Relaxed structures: BaSnO3/BiLuO3 on LaYO3(001)

Each layer is strained to the substrate's lattice, and an alloy is one ordered cell. In a superlattice, the layers' middles were held while the interfaces relaxed.

Bulk BaSnO3, strained in its (001) plane, started from a⁻a⁻c⁻ tilts (BaSnO3), relaxed in r2SCAN:
{"group": "P4/mmm", "cell": {"a": 4.243, "c": 4.067}, "sites": [["Ba", "1d", 0.5, 0.5, 0.5], ["O", "1b", 0, 0, 0.5], ["O", "2f", 0, 0.5, 0], ["Sn", "1a", 0, 0, 0]]}

A superlattice of the two layers (11 Ba, 13 Bi, 13 Lu, 72 O and 11 Sn atoms), relaxed in r2SCAN:
120
Lattice="6 0 0 0 6 0 0 0 48.8602" pbc="T T T"
O 4.19 1.148 0.106
O 4.735 4.278 0.142
O 0.185 0.065 2.008
O 2.81 2.969 2.079
Ba 5.984 2.958 2.111
Ba 2.973 5.958 2.11
O 4.501 1.489 4.019
O 4.48 4.504 3.991
Sn 2.968 2.978 4.079
O 1.453 4.468 4.138
Sn 0 5.987 4.069
O 1.502 1.457 4.174
O 3.054 3.009 6.101
Ba 5.983 2.994 6.121
Ba 3.003 5.989 6.12
O 5.93 5.982 6.107
Sn 0 0 8.135
O 1.5 1.5 8.135
O 4.5 1.5 8.134
Sn 3 3 8.135
O 1.5 4.5 8.135
O 4.5 4.5 8.134
Ba 3 0 10.168
O 5.999 0 10.168
Ba 0 3 10.168
O 3.001 3 10.168
Sn 0 0 12.202
O 1.5 1.5 12.202
O 4.5 1.5 12.203
Sn 3 3 12.202
O 1.5 4.5 12.202
O 4.5 4.5 12.203
O 0.001 0 14.236
Ba 3 0 14.236
Ba 0 3 14.236
O 2.999 3 14.236
O 1.495 1.489 16.232
O 1.495 4.486 16.23
O 4.496 1.487 16.282
Sn 2.99 2.99 16.259
O 4.496 4.487 16.278
Sn 0.003 5.987 16.259
O 2.91 2.976 18.28
Ba 5.999 2.979 18.261
O 0.068 5.967 18.279
Ba 2.993 5.985 18.317
O 4.496 1.468 20.225
O 4.5 4.449 20.229
Sn 3.002 2.996 20.297
Sn 0.006 5.976 20.299
O 1.465 1.482 20.366
O 1.463 4.443 20.37
Ba 0.044 3.042 22.217
O 3.164 2.709 22.309
O 5.642 5.981 22.317
Bi 3.373 0.366 22.526
O 2.101 5.024 23.964
O 4.188 1.143 24.422
O 1.111 2.007 24.389
Lu 3.029 3.106 24.433
Lu 0.212 5.98 24.44
O 5.045 4.105 24.811
Bi 0.109 2.793 26.231
O 0.815 0.211 26.535
O 2.224 3.41 26.503
Bi 2.982 5.681 26.678
O 4.756 4.262 27.911
O 4.056 1.141 28.026
Lu 5.93 0.033 28.501
Lu 3.068 3 28.525
O 2.041 5.021 28.861
O 1.071 1.932 29.061
Bi 2.977 0.221 30.527
Bi 0.068 3.174 30.545
O 3.888 2.741 30.552
O 5.137 5.779 30.553
O 1.048 1.909 32.043
O 1.952 4.909 32.043
Lu 0 0 32.559
Lu 3 3 32.559
O 4.048 1.091 33.075
O 4.952 4.091 33.075
O 0.851 0.251 34.597
Bi 5.964 2.822 34.597
O 2.149 3.251 34.597
Bi 3.036 5.822 34.597
O 4.048 1.091 36.118
O 4.952 4.091 36.118
Lu 0 0 36.634
Lu 3 3 36.634
O 1.048 1.909 37.15
O 1.952 4.909 37.15
Bi 2.964 0.178 38.672
O 3.851 2.749 38.672
Bi 0.036 3.178 38.672
O 5.149 5.749 38.672
O 1.076 1.908 40.166
O 1.968 4.912 40.177
Lu 0.024 0.02 40.709
Lu 3.008 3.004 40.701
O 4.987 4.097 41.203
O 4.119 1.148 41.313
O 0.905 0.3 42.719
Bi 5.943 2.856 42.741
O 2.126 3.279 42.704
Bi 3.071 5.824 42.816
O 4.939 4.165 44.22
O 3.991 1.051 44.455
Lu 2.955 3.09 44.735
Lu 0.151 0.008 44.762
O 1.996 4.963 45.183
O 1.115 1.951 45.352
Bi 3.227 0.424 46.722
O 3.737 2.659 46.742
O 5.353 5.885 46.784
Bi 0.053 3.124 46.986
O 1.033 1.745 48.46
O 1.517 4.696 48.516
Lu 3.008 3.051 48.827
Sn 5.894 5.975 48.814
